Relaxed point defects in Sn5B2O13 (P2)

Each is one defect in a periodic cell, named by the atoms that it adds and removes. Nearby atoms may have rearranged, and its site needn't be the most stable one. Unless it was free, the lattice is the bulk crystal's, which may come from another functional.

O in place of one Sn atom (B16O105Sn39, charge -2), loosely relaxed in r2SCAN:
160
Lattice="6.7044 -6.4363 0.0088 6.7044 6.4363 0.0088 2.7253 0 21.4302" pbc="T T T"
O 5.022 -3.202 0.334
O 5.027 0.021 0.345
O 11.711 0.011 0.339
O 5.031 3.242 0.341
O 2.958 1.627 1.503
O 7.024 -4.826 1.575
O 2.956 -1.609 1.552
Sn 4.985 -1.586 1.614
O 7.023 -1.575 1.63
O 9.651 -1.593 1.559
Sn 11.688 -1.581 1.63
Sn 4.979 1.638 1.618
O 9.653 1.623 1.584
Sn 11.696 1.625 1.62
Sn 8.337 -3.208 1.681
Sn 8.355 0.015 1.745
O 7.027 1.631 1.676
O 7.03 4.842 1.67
Sn 1.655 0.024 1.751
Sn 8.355 3.238 1.777
O 4.965 -3.185 2.953
O 4.902 0.044 2.993
O 11.602 0.036 2.973
O 4.89 3.256 2.982
O 8.471 -3.404 3.606
O 1.95 -0.123 3.68
O 8.515 -0.138 3.724
O 8.568 3.072 3.755
B 5.338 -2.969 4.331
B 12.06 0.208 4.347
B 5.305 3.44 4.346
O 6.587 -5.641 4.41
B 5.283 0.273 4.358
O 6.524 4.084 4.448
O 6.519 -2.275 4.488
O 6.497 0.939 4.464
B 7.812 -2.824 4.621
B 1.106 0.162 4.704
B 7.709 0.296 4.684
B 7.733 3.459 4.719
O 4.525 -3.36 5.284
O 11.261 -0.175 5.32
O 4.551 3.021 5.339
O 4.512 -0.1 5.36
O 8.421 -2.792 5.811
O 1.424 -0.173 5.96
O 8.055 0.125 6.029
O 8.04 3.241 6.069
Sn 4.741 -3.282 7.309
Sn 8.116 -1.586 7.293
Sn 11.49 0.072 7.335
Sn 4.706 3.305 7.335
O 5.998 -4.802 7.414
O 3.44 -1.67 7.433
O 6.067 -1.633 7.391
Sn 4.692 -0.061 7.367
O 5.936 1.599 7.404
Sn 8.024 1.644 7.431
O 10.035 1.604 7.448
O 6.029 4.833 7.367
Sn 8.078 4.926 7.402
O 10.149 -1.514 7.503
O 3.37 1.749 7.716
O 8.623 -4.44 7.833
O 8.389 -3.26 8.613
O 8.009 -0.03 8.651
O 8.007 3.227 8.684
O 1.398 -0.199 8.8
O 4.725 -3.235 9.445
O 4.749 -0.047 9.436
O 4.807 3.217 9.449
O 11.469 -0.035 9.467
Sn 8.128 -3.296 10.736
Sn 4.743 -1.662 10.741
O 6.822 -1.69 10.696
O 9.394 -1.66 10.74
Sn 8.103 -0.052 10.687
Sn 4.752 1.581 10.707
O 9.39 1.561 10.735
Sn 11.464 1.579 10.708
Sn 8.098 3.178 10.708
Sn 8.102 6.372 10.713
O 6.816 -4.854 10.791
O 9.416 -4.878 10.803
Sn 11.467 -1.631 10.752
O 6.804 1.555 10.756
O 9.411 4.749 10.89
O 6.795 4.758 10.918
O 4.776 -0.041 12.043
O 11.409 -3.264 12.068
O 11.419 -0.021 12.073
O 11.47 3.16 12.077
O 8.109 -3.254 12.794
O 8.095 -0.048 12.767
O 14.808 -0.026 12.797
O 8.104 3.153 12.786
Sn 8.088 -4.863 14.037
Sn 8.088 -1.64 14.031
Sn 8.086 1.569 14.025
Sn 8.087 4.787 14
O 10.124 -4.872 14.108
Sn 11.453 -3.262 14.117
O 6.058 -1.656 14.05
O 12.76 -1.656 14.062
O 10.122 -1.648 14.107
Sn 4.748 -0.044 14.105
Sn 11.456 -0.042 14.124
O 6.056 1.56 14.052
O 10.121 1.564 14.118
O 12.765 1.563 14.081
Sn 11.452 3.17 14.129
O 10.126 4.784 14.094
O 8.029 -3.231 15.4
O 8.025 -0.015 15.396
O 14.737 -0.026 15.404
O 8.031 3.207 15.393
O 11.572 -3.4 16.125
O 4.869 -0.183 16.117
O 11.573 -0.18 16.134
O 11.575 3.042 16.14
B 8.362 3.44 16.745
B 8.364 -2.996 16.752
B 8.36 0.222 16.75
B 15.067 0.209 16.756
O 9.566 -5.562 16.944
O 9.568 -2.332 16.941
O 9.564 0.885 16.941
O 9.566 4.103 16.944
B 10.786 -2.986 17.097
B 4.082 0.225 17.091
B 10.784 0.24 17.101
B 10.784 3.455 17.11
O 7.538 -3.366 17.712
O 14.237 -0.155 17.717
O 7.534 -0.148 17.711
O 7.538 3.066 17.708
O 11.154 -3.18 18.454
O 4.452 0.032 18.451
O 11.152 0.053 18.461
O 11.149 3.262 18.471
O 9.03 -4.815 19.729
Sn 7.702 -3.205 19.701
O 9.029 -1.589 19.73
Sn 7.697 0.013 19.702
Sn 14.403 0.012 19.704
O 9.028 1.624 19.742
Sn 7.7 3.232 19.698
O 9.029 4.842 19.737
Sn 4.367 -1.59 19.846
O 6.402 -1.601 19.831
Sn 11.069 -1.576 19.817
O 13.102 -1.601 19.829
Sn 4.366 1.623 19.823
O 6.401 1.619 19.826
Sn 11.07 1.638 19.85
O 13.104 1.62 19.836
O 11.025 -3.192 21.052
O 4.334 0.013 21.079
O 11.033 0.019 21.085
O 11.029 3.233 21.104

O in place of one Sn atom (B16O105Sn39, charge -1, atomic moments summing to 0.9 μB), loosely relaxed in r2SCAN:
160
Lattice="6.7044 -6.4363 0.0088 6.7044 6.4363 0.0088 2.7253 0 21.4302" pbc="T T T"
O 5.025 -3.212 0.346
O 5.031 0.013 0.352
O 11.717 0.004 0.355
O 5.034 3.235 0.353
O 2.959 1.621 1.524
O 7.026 -4.828 1.603
O 2.959 -1.613 1.57
Sn 4.988 -1.593 1.614
O 7.025 -1.582 1.646
O 9.654 -1.599 1.578
Sn 11.689 -1.591 1.637
Sn 4.982 1.629 1.618
O 9.656 1.619 1.598
Sn 11.698 1.616 1.629
Sn 8.341 -3.211 1.691
Sn 8.357 0.008 1.741
O 7.028 1.624 1.685
O 7.029 4.835 1.686
Sn 1.654 0.017 1.752
Sn 8.354 3.233 1.768
O 4.976 -3.187 2.963
O 4.907 0.039 3
O 11.615 0.027 2.987
O 4.89 3.244 3.001
O 8.487 -3.406 3.624
O 1.93 -0.126 3.69
O 8.515 -0.139 3.726
O 8.557 3.072 3.751
B 5.345 -2.975 4.334
B 12.052 0.201 4.354
B 5.29 0.272 4.352
B 5.297 3.436 4.356
O 6.574 -5.636 4.454
O 6.531 -2.288 4.514
O 6.497 0.948 4.473
O 6.512 4.087 4.475
B 7.811 -2.86 4.64
B 1.103 0.182 4.711
B 7.709 0.302 4.675
B 7.726 3.461 4.709
O 4.528 -3.364 5.29
O 11.249 -0.19 5.328
O 4.526 -0.111 5.364
O 4.544 3.021 5.364
O 8.392 -2.878 5.861
O 1.457 -0.119 5.978
O 8.052 0.129 6.03
O 8.048 3.25 6.066
Sn 4.743 -3.294 7.305
Sn 8.139 -1.57 7.266
Sn 11.485 0.076 7.328
Sn 4.755 3.328 7.34
O 5.997 -4.81 7.428
O 3.462 -1.663 7.433
O 6.102 -1.664 7.41
Sn 4.765 -0.103 7.352
O 5.931 1.605 7.407
O 10.037 1.601 7.445
Sn 8.039 1.663 7.427
O 6.063 4.864 7.394
Sn 8.112 4.942 7.371
O 10.157 -1.534 7.51
O 3.287 1.74 7.634
O 8.622 -4.521 7.826
O 8.383 -3.349 8.581
O 8.016 -0.025 8.636
O 8.02 3.261 8.668
O 1.485 -0.115 8.777
O 4.71 -3.233 9.435
O 4.73 -0.026 9.417
O 4.768 3.207 9.427
O 11.453 -0.027 9.458
Sn 4.732 -1.66 10.726
O 6.816 -1.687 10.659
O 9.378 -1.663 10.702
Sn 11.453 -1.627 10.739
Sn 8.095 -0.041 10.68
Sn 4.751 1.589 10.722
O 6.799 1.57 10.726
O 9.375 1.573 10.715
Sn 11.447 1.587 10.708
Sn 8.094 3.195 10.699
Sn 8.093 6.394 10.738
O 9.406 -4.86 10.782
O 6.811 -4.843 10.758
Sn 8.114 -3.283 10.769
O 6.79 4.787 10.818
O 9.396 4.78 10.827
O 4.768 -0.04 12.029
O 11.417 -3.246 12.056
O 11.413 -0.019 12.061
O 11.453 3.174 12.066
O 8.097 -3.247 12.805
O 8.087 -0.047 12.756
O 14.795 -0.019 12.801
O 8.09 3.176 12.772
O 6.051 -1.642 14.037
O 12.752 -1.644 14.042
O 6.049 1.572 14.025
Sn 8.08 1.578 14.017
Sn 8.079 4.794 14.023
Sn 8.08 -4.857 14.063
O 10.117 -4.861 14.085
Sn 11.446 -3.249 14.122
Sn 8.081 -1.63 14.05
O 10.115 -1.636 14.094
Sn 4.742 -0.032 14.11
Sn 11.449 -0.026 14.124
O 10.112 1.577 14.095
O 12.758 1.576 14.058
Sn 11.446 3.185 14.128
O 10.118 4.797 14.078
O 8.023 -3.224 15.408
O 8.018 -0.001 15.393
O 14.729 -0.022 15.413
O 8.023 3.207 15.392
O 11.575 -3.403 16.125
O 4.873 -0.181 16.118
O 11.576 -0.18 16.13
O 11.578 3.041 16.136
B 8.362 3.435 16.75
B 8.366 -2.997 16.764
B 8.362 0.227 16.753
B 15.069 0.208 16.77
O 9.569 -5.564 16.941
O 9.573 -2.334 16.939
O 9.568 0.885 16.932
O 9.567 4.097 16.935
B 10.79 -2.991 17.102
B 4.085 0.225 17.096
B 10.787 0.236 17.102
B 10.785 3.45 17.109
O 7.542 -3.374 17.721
O 7.54 -0.153 17.712
O 14.242 -0.161 17.728
O 7.541 3.057 17.712
O 11.154 -3.188 18.457
O 4.452 0.028 18.454
O 11.151 0.045 18.461
O 11.148 3.255 18.469
O 9.032 -4.822 19.739
Sn 7.706 -3.213 19.712
O 9.031 -1.597 19.737
Sn 7.702 0.006 19.707
Sn 14.408 0.004 19.72
O 9.03 1.618 19.747
Sn 7.704 3.227 19.706
O 9.032 4.834 19.745
Sn 4.367 -1.598 19.847
O 6.403 -1.607 19.839
Sn 11.07 -1.586 19.82
O 13.103 -1.608 19.841
Sn 4.367 1.616 19.831
O 6.403 1.613 19.837
Sn 11.071 1.631 19.849
O 13.105 1.612 19.847
O 11.031 -3.199 21.061
O 4.338 0.004 21.085
O 11.039 0.012 21.085
O 11.036 3.226 21.103

O in place of one Sn atom (B16O105Sn39, charge -3, atomic moments summing to 0.8 μB), loosely relaxed in r2SCAN:
160
Lattice="6.7044 -6.4363 0.0088 6.7044 6.4363 0.0088 2.7253 0 21.4302" pbc="T T T"
O 5.068 -3.139 0.332
O 5.085 0.098 0.333
O 5.096 3.325 0.345
O 11.755 0.088 0.361
O 3.003 1.72 1.408
O 3.001 -1.515 1.495
O 9.699 -1.498 1.542
O 7.063 -4.738 1.616
Sn 5.027 -1.515 1.606
O 7.067 -1.497 1.633
Sn 5.023 1.709 1.615
O 9.691 1.707 1.629
Sn 11.731 1.699 1.646
Sn 8.394 -3.121 1.686
Sn 11.735 -1.514 1.664
Sn 1.72 0.122 1.673
O 7.075 1.724 1.724
O 7.079 4.953 1.688
Sn 8.394 0.098 1.791
Sn 8.405 3.339 1.882
O 4.973 -3.108 2.95
O 4.929 0.103 2.961
O 11.706 0.101 3.009
O 4.831 3.288 2.964
O 8.574 -3.29 3.604
O 2.094 0.154 3.591
O 8.605 -0.084 3.761
O 8.669 3.379 3.828
B 5.393 -2.946 4.332
B 5.338 0.243 4.338
B 5.312 3.405 4.334
O 6.571 -2.249 4.445
B 12.108 0.143 4.412
O 6.473 4.072 4.38
B 1.188 -0.071 4.543
O 6.547 0.892 4.454
O 6.691 -5.84 4.59
B 7.869 -2.783 4.634
B 7.753 0.259 4.734
B 7.83 3.856 4.847
O 4.641 -3.446 5.281
O 4.589 -0.227 5.313
O 11.236 -0.201 5.326
O 4.576 2.918 5.323
O 8.168 5.309 5.424
O 8.42 -2.804 5.84
O 8.033 0.012 6.072
O 7.954 3.144 6.13
O 2.228 1.22 6.761
Sn 4.756 -3.38 7.324
Sn 4.775 -0.184 7.334
Sn 4.711 3.216 7.314
O 3.449 -1.754 7.419
O 6.057 -1.74 7.392
Sn 11.45 -0.018 7.353
O 3.399 1.434 7.351
O 12.689 1.513 7.432
Sn 8.017 1.567 7.416
O 6.036 4.773 7.384
Sn 8.098 4.813 7.446
Sn 8.112 -1.762 7.455
O 10.162 -1.615 7.521
O 5.946 1.53 7.455
O 10.029 1.537 7.45
O 8.153 -3.246 8.724
O 1.399 -0.145 8.697
O 7.997 -0.072 8.682
O 8.011 3.148 8.724
O 4.703 -0.092 9.435
O 4.689 3.133 9.423
O 4.697 -3.288 9.466
O 11.407 -0.078 9.484
Sn 8.056 -3.299 10.649
Sn 8.044 6.359 10.649
Sn 4.696 -1.695 10.745
Sn 11.396 -1.679 10.742
Sn 8.049 -0.078 10.71
Sn 4.687 1.528 10.715
Sn 11.418 1.535 10.737
Sn 8.049 3.146 10.735
O 6.757 -4.904 10.838
O 9.357 -4.916 10.825
O 6.745 -1.668 10.833
O 6.746 1.532 10.791
O 9.344 1.533 10.789
O 6.737 4.732 10.838
O 9.355 -1.657 10.859
O 9.353 4.734 10.854
O 11.396 -3.298 12.064
O 4.695 -0.071 12.064
O 11.395 -0.064 12.096
O 11.391 3.133 12.098
O 8.059 -3.278 12.764
O 14.757 -0.069 12.779
O 8.051 -0.042 12.797
O 8.051 3.144 12.809
Sn 8.045 -4.883 13.983
Sn 8.048 -1.668 13.995
Sn 8.046 4.781 14.013
O 10.082 -4.892 14.109
Sn 11.406 -3.285 14.113
O 6.016 -1.679 14.073
O 10.082 -1.673 14.114
O 12.719 -1.68 14.088
Sn 4.704 -0.069 14.11
Sn 11.409 -0.066 14.138
O 6.014 1.541 14.077
O 10.08 1.547 14.145
O 12.721 1.54 14.099
Sn 8.046 1.556 14.052
Sn 11.41 3.148 14.144
O 10.082 4.762 14.123
O 8.009 -3.248 15.389
O 8.013 -0.04 15.41
O 14.714 -0.021 15.407
O 8.013 3.202 15.416
O 11.534 -3.408 16.125
O 4.839 -0.195 16.121
O 11.534 -0.192 16.154
O 11.545 3.027 16.159
B 8.338 -2.985 16.734
B 8.34 0.224 16.755
B 15.049 0.237 16.752
B 8.345 3.458 16.761
O 9.552 -5.542 16.941
O 9.539 -2.316 16.935
O 9.538 0.893 16.964
O 9.552 4.114 16.966
B 10.767 -2.947 17.091
B 4.069 0.252 17.091
B 10.769 0.27 17.122
B 10.775 3.477 17.127
O 7.511 -3.318 17.712
O 7.5 -0.103 17.722
O 14.222 -0.097 17.73
O 7.511 3.124 17.731
O 11.165 -3.09 18.449
O 4.462 0.096 18.448
O 11.166 0.132 18.482
O 11.166 3.323 18.488
O 9.048 -4.741 19.711
Sn 7.721 -3.134 19.7
O 9.049 -1.517 19.716
Sn 7.718 0.085 19.703
Sn 14.426 0.082 19.72
O 9.047 1.698 19.737
Sn 7.723 3.306 19.716
O 9.049 4.915 19.732
O 6.419 -1.532 19.844
Sn 11.089 -1.493 19.838
Sn 4.386 1.71 19.793
O 6.418 1.691 19.831
Sn 4.385 -1.531 19.859
O 13.121 -1.528 19.85
Sn 11.089 1.717 19.89
O 13.125 1.687 19.859
O 11.033 -3.12 21.047
O 4.333 0.101 21.042
O 11.051 0.098 21.112
O 11.047 3.311 21.142

B in place of one O atom (B17O103Sn40, charge +1), loosely relaxed in r2SCAN:
160
Lattice="6.7044 -6.4363 0.0088 6.7044 6.4363 0.0088 2.7253 0 21.4302" pbc="T T T"
O 5.048 3.15 0.333
O 5.049 -3.249 0.405
O 5.066 -0.055 0.368
O 11.779 -0.045 0.353
Sn 11.752 -1.675 1.566
Sn 5.037 -1.638 1.649
O 9.716 -1.645 1.621
O 2.994 1.536 1.59
Sn 5.036 1.565 1.601
Sn 11.747 1.558 1.596
O 7.085 4.76 1.63
O 7.064 -4.853 1.723
Sn 8.421 -3.268 1.709
O 3.009 -1.662 1.659
O 7.074 -1.667 1.703
Sn 1.679 -0.053 1.665
O 7.084 1.564 1.701
O 9.729 1.551 1.687
Sn 8.396 -0.053 1.756
Sn 8.406 3.164 1.762
O 11.807 -0.062 2.97
O 4.963 -0.011 3.001
O 4.976 3.194 2.965
O 4.99 -3.256 3.161
O 1.649 -0.173 3.641
O 8.64 -3.384 3.691
O 8.523 -0.176 3.756
O 8.57 3.053 3.767
B 11.841 -0.012 4.342
B 5.313 3.411 4.332
B 5.632 -3.075 4.353
B 5.319 0.214 4.357
O 6.684 -2.24 4.466
O 6.51 0.911 4.522
O 6.52 4.093 4.501
B 7.985 -2.782 4.666
B 7.729 0.275 4.714
B 7.738 3.46 4.713
B 1.037 0.048 4.757
O 13.098 0.687 4.872
O 10.977 -0.398 5.214
O 4.544 -0.225 5.336
O 4.52 3.02 5.308
O 5.254 -3.813 5.552
O 8.421 -2.831 5.968
O 1.564 -0.184 5.986
B 6.079 -4.937 6.093
O 8.089 0.117 6.076
O 8.099 3.286 6.071
Sn 8.044 -4.732 7.275
O 5.96 -1.617 7.349
Sn 11.385 0.045 7.295
Sn 4.664 0.064 7.337
Sn 4.624 3.271 7.311
O 5.978 4.808 7.328
Sn 8.05 -1.516 7.449
O 3.341 1.644 7.404
O 5.966 1.657 7.359
Sn 7.983 1.689 7.428
O 10.031 1.734 7.413
Sn 4.521 -3.092 7.476
O 3.32 -1.533 7.464
Sn 7.973 4.868 7.473
O 10.089 -1.516 7.571
O 7.969 -3.173 8.643
O 1.241 0.095 8.628
O 7.978 0.078 8.687
O 8.018 3.262 8.707
O 4.784 -3.222 9.444
O 4.719 0.027 9.408
O 11.454 0.076 9.419
O 4.711 3.244 9.393
Sn 8.048 -6.397 10.7
O 9.345 -4.794 10.681
Sn 8.054 -3.186 10.709
O 6.755 -1.571 10.738
O 9.339 -1.567 10.675
Sn 11.4 -1.573 10.698
O 6.755 1.644 10.75
O 9.35 1.648 10.709
Sn 4.697 1.656 10.72
O 6.76 4.862 10.725
O 9.356 4.861 10.671
O 6.756 -4.788 10.763
Sn 4.705 -1.564 10.763
Sn 8.053 0.041 10.752
Sn 11.404 1.614 10.799
Sn 8.049 3.252 10.759
O 11.386 -3.173 12.029
O 4.682 0.046 12.032
O 11.378 0 12.058
O 11.374 3.252 12.051
O 8.099 -3.174 12.763
O 8.093 0.034 12.79
O 14.802 0.028 12.765
O 8.096 3.254 12.789
Sn 8.07 -4.784 14.012
O 6.039 -1.594 13.998
Sn 8.069 -1.573 14.049
O 12.747 -1.594 14.02
O 6.042 1.627 14.001
O 12.742 1.625 13.999
Sn 8.07 4.876 14.042
O 10.107 -4.805 14.083
Sn 11.437 -3.2 14.11
O 10.106 -1.587 14.105
Sn 4.736 0.023 14.117
Sn 11.441 0.012 14.143
Sn 8.07 1.649 14.056
O 10.11 1.63 14.098
Sn 11.438 3.238 14.142
O 10.109 4.853 14.095
O 8.004 -3.174 15.394
O 8.009 0.051 15.406
O 14.716 0.065 15.393
O 8.024 3.277 15.395
O 11.604 -3.365 16.112
O 4.911 -0.152 16.113
O 11.617 -0.145 16.142
O 11.615 3.062 16.136
B 8.374 -2.994 16.753
B 8.38 0.223 16.764
B 15.085 0.239 16.751
B 8.384 3.449 16.753
O 9.596 -5.56 16.936
O 9.585 -2.346 16.941
O 9.592 0.871 16.951
O 9.597 4.088 16.957
B 10.805 -2.993 17.091
B 4.104 0.215 17.087
B 10.81 0.223 17.117
B 10.811 3.43 17.113
O 7.574 -3.421 17.716
O 7.579 -0.209 17.722
O 14.282 -0.195 17.708
O 7.57 3.017 17.701
O 4.46 -0.017 18.447
O 11.175 -3.217 18.453
O 11.171 -0.002 18.479
O 11.175 3.2 18.472
Sn 7.74 -3.262 19.706
Sn 7.743 -0.053 19.709
Sn 14.449 -0.051 19.693
Sn 7.737 3.165 19.682
O 9.064 -4.864 19.781
O 9.068 -1.658 19.788
Sn 4.4 -1.65 19.819
Sn 11.11 -1.634 19.835
Sn 4.405 1.589 19.791
O 6.438 1.552 19.835
O 9.066 1.563 19.776
O 9.065 4.776 19.77
O 6.438 -1.662 19.855
O 13.146 -1.657 19.853
Sn 11.107 1.582 19.853
O 13.15 1.56 19.869
O 11.087 -3.26 21.084
O 4.37 -0.033 21.056
O 11.087 -0.038 21.113
O 11.108 3.177 21.113

B in place of one O atom (B17O103Sn40, charge +3), loosely relaxed in r2SCAN:
160
Lattice="6.7044 -6.4363 0.0088 6.7044 6.4363 0.0088 2.7253 0 21.4302" pbc="T T T"
O 5.048 0.134 0.343
O 4.984 3.325 0.348
O 4.986 -3.064 0.356
O 11.767 0.115 0.369
Sn 11.67 1.745 1.541
Sn 11.693 -1.503 1.573
Sn 4.974 -1.45 1.575
Sn 8.314 0.138 1.617
O 2.929 1.683 1.649
Sn 4.967 1.735 1.589
O 9.642 1.703 1.638
Sn 8.386 -3.097 1.74
O 2.936 -1.438 1.749
O 9.644 -1.443 1.659
O 7.035 1.747 1.714
O 7.011 4.934 1.722
O 6.978 -4.642 1.785
O 7.051 -1.47 1.769
Sn 1.576 0.135 1.76
Sn 8.363 3.358 1.755
O 4.905 -3.046 2.987
O 5.027 0.147 2.979
O 11.526 0.146 3.034
O 4.915 3.359 2.976
O 8.77 -3.215 3.734
O 1.27 0.16 3.737
O 8.656 3.106 3.744
O 9.365 0.039 4.028
O 7.081 0.399 4.08
B 5.566 -3.074 4.178
B 5.689 0.123 4.218
B 10.746 0.109 4.16
B 5.334 3.465 4.325
O 6.69 -2.355 4.395
O 6.584 4.018 4.507
B 7.91 -2.993 4.697
B 7.799 3.414 4.701
B 8.201 0.117 4.782
B 7.377 -5.985 4.863
O 5.143 -3.941 5.186
O 5.014 -0.148 5.312
O 4.545 3.072 5.317
O 11.428 0.169 5.38
B 12.555 1.22 5.485
O 1.377 -0.025 6.044
O 8.131 -3.276 6.062
O 8.201 -0.075 6.133
O 8.139 3.145 6.062
O 12.728 1.385 7.025
O 3.439 -1.707 7.19
O 6.041 -1.779 7.314
Sn 4.792 -0.105 7.293
O 3.487 1.48 7.348
O 6.095 1.523 7.319
Sn 4.762 3.106 7.311
O 6.008 4.776 7.311
Sn 8.198 -4.933 7.419
Sn 4.689 -3.308 7.407
O 10.08 -1.752 7.363
O 10.13 1.526 7.382
Sn 8.066 4.773 7.375
Sn 8.056 -1.73 7.485
Sn 11.309 -0.173 7.516
Sn 8.087 1.563 7.493
O 7.997 -3.374 8.662
O 1.364 -0.089 8.653
O 8.095 -0.096 8.674
O 8.113 3.193 8.665
O 4.778 -3.339 9.411
O 4.763 -0.118 9.357
O 4.751 3.138 9.374
O 11.466 -0.072 9.479
O 9.385 -4.921 10.646
O 9.384 -1.711 10.641
O 6.8 1.523 10.648
O 6.784 -4.925 10.714
O 6.798 -1.705 10.665
Sn 4.74 1.519 10.702
O 9.387 1.525 10.661
Sn 8.09 3.139 10.743
O 6.791 4.742 10.701
O 9.394 4.741 10.668
Sn 8.091 6.343 10.741
Sn 8.086 -3.322 10.752
Sn 4.742 -1.686 10.752
Sn 11.443 -1.724 10.787
Sn 8.092 -0.091 10.753
Sn 11.437 1.529 10.838
O 11.421 -3.332 12.033
O 4.733 -0.072 12.01
O 11.402 -0.105 12.061
O 11.423 3.157 12.054
O 8.087 -3.287 12.774
O 8.087 -0.072 12.773
O 14.793 -0.07 12.78
O 8.086 3.148 12.77
Sn 8.067 -4.888 14.05
O 6.037 -1.683 14.015
O 12.74 -1.694 14.017
O 3.401 1.531 14.046
O 6.041 1.527 14.015
O 10.112 1.536 14.047
O 12.736 1.532 14.015
Sn 8.071 1.552 14.05
Sn 8.068 4.768 14.047
Sn 11.433 -3.305 14.138
Sn 8.069 -1.67 14.054
O 10.107 -1.693 14.055
Sn 4.728 -0.075 14.13
O 10.109 4.757 14.056
Sn 11.431 -0.085 14.154
Sn 11.432 3.146 14.16
O 8.017 -3.263 15.392
O 8.025 -0.041 15.388
O 14.725 -0.041 15.4
O 8.029 3.179 15.39
O 11.553 -3.423 16.137
O 4.843 -0.197 16.138
O 11.555 -0.204 16.144
O 11.55 3.02 16.156
B 8.346 -2.998 16.748
B 8.354 0.229 16.743
B 8.348 3.448 16.748
B 15.054 0.227 16.756
O 9.544 -5.535 16.937
O 9.546 -2.331 16.936
O 9.55 0.908 16.92
O 9.544 4.123 16.94
B 10.773 -2.963 17.096
B 4.068 0.27 17.099
B 10.775 0.276 17.095
B 10.773 3.501 17.109
O 7.496 -3.328 17.702
O 7.513 -0.109 17.7
O 14.206 -0.107 17.711
O 7.496 3.115 17.699
O 11.162 -3.103 18.463
O 4.444 0.133 18.47
O 11.159 0.141 18.456
O 11.164 3.372 18.474
Sn 7.686 -3.099 19.675
Sn 7.701 0.117 19.674
Sn 14.407 0.11 19.682
O 9.027 1.733 19.749
Sn 7.687 3.33 19.675
O 9.019 -4.706 19.781
Sn 4.362 -1.477 19.84
O 9.024 -1.5 19.757
Sn 11.067 -1.499 19.79
Sn 4.363 1.728 19.832
Sn 11.069 1.75 19.802
O 9.022 4.935 19.771
O 6.399 -1.491 19.882
O 13.101 -1.497 19.888
O 6.397 1.711 19.872
O 13.106 1.71 19.902
O 11.013 0.117 21.046
O 11.036 -3.092 21.113
O 4.296 0.125 21.124
O 11.058 3.339 21.12
